Relaxed point defects in InSbMgTe (Pca21)

Each is one defect in a periodic cell, named by the atoms that it adds and removes. Nearby atoms may have rearranged, and its site needn't be the most stable one. Unless it was free, the lattice is the bulk crystal's, which may come from another functional.

One Te vacancy (In16Mg16Sb16Te15), relaxed in r2SCAN+rVV10:
63
Lattice="-7.9191 -9.1838 7.5169 0 -18.3676 0 7.9191 9.1838 7.5169" pbc="T T T"
Sb 0.65 -10.525 2.765
Te 0.589 -5.746 2.854
Sb 0.545 -0.999 2.866
In -0.146 -16.581 3.541
In 3.273 -10.217 3.737
In -0.724 -8.242 3.72
In 3.214 -1.066 3.689
Mg -0.707 -12.76 3.825
Mg 3.254 -5.725 3.751
Mg -0.701 -3.374 3.768
Mg 2.857 3.3 3.763
Sb -0.608 -17.069 6.41
Sb -4.566 -19.629 6.508
Sb -4.612 -10.493 6.511
Sb 3.349 -10.428 6.544
Sb -0.645 -7.954 6.519
Sb 3.314 -1.301 6.501
Te -4.604 -14.978 6.568
Te -0.567 -12.659 6.609
Te -4.489 -5.787 6.588
Te 3.324 -5.787 6.563
Te -0.644 -3.408 6.582
Te 3.278 3.379 6.562
Mg -7.206 -24.089 6.889
In -3.193 -17.371 7.432
In 0.689 -0.95 7.426
In -7.17 -19.328 7.484
Mg -3.237 -12.724 7.499
Mg 4.655 -12.712 7.499
In 0.729 -10.184 7.494
In -3.245 -8.277 7.513
Mg 0.686 -5.69 7.515
In 4.639 0.96 7.456
Mg -3.252 -21.839 7.605
Mg -7.221 -14.869 7.562
In -7.187 -10.219 7.589
In 4.636 -8.166 7.595
Mg 4.626 -3.525 7.556
Mg 0.691 -14.965 7.668
Sb -3.325 -17.15 10.242
Sb 0.592 -1.313 10.229
Te -3.31 -12.634 10.31
Te 4.589 -12.583 10.306
Sb 0.738 -10.369 10.302
Sb -3.386 -7.945 10.299
Te 0.605 -5.76 10.324
Sb 4.577 1.216 10.261
Te -3.513 -21.952 10.405
Sb 4.901 -7.832 10.362
Te 4.604 -3.463 10.36
Te 0.633 -14.953 10.475
In -0.725 -17.434 11.247
In 3.414 -10.069 11.228
In -0.731 -8.166 11.243
In 3.205 -1.027 11.231
Mg -0.678 -12.595 11.278
Mg 3.252 -5.766 11.267
Mg -0.807 -3.532 11.286
Mg 3.323 3.497 11.288
Sb -0.682 -17.224 14.047
Sb -0.651 -7.916 14.05
Te -0.655 -12.55 14.104
Te -0.622 -3.42 14.097
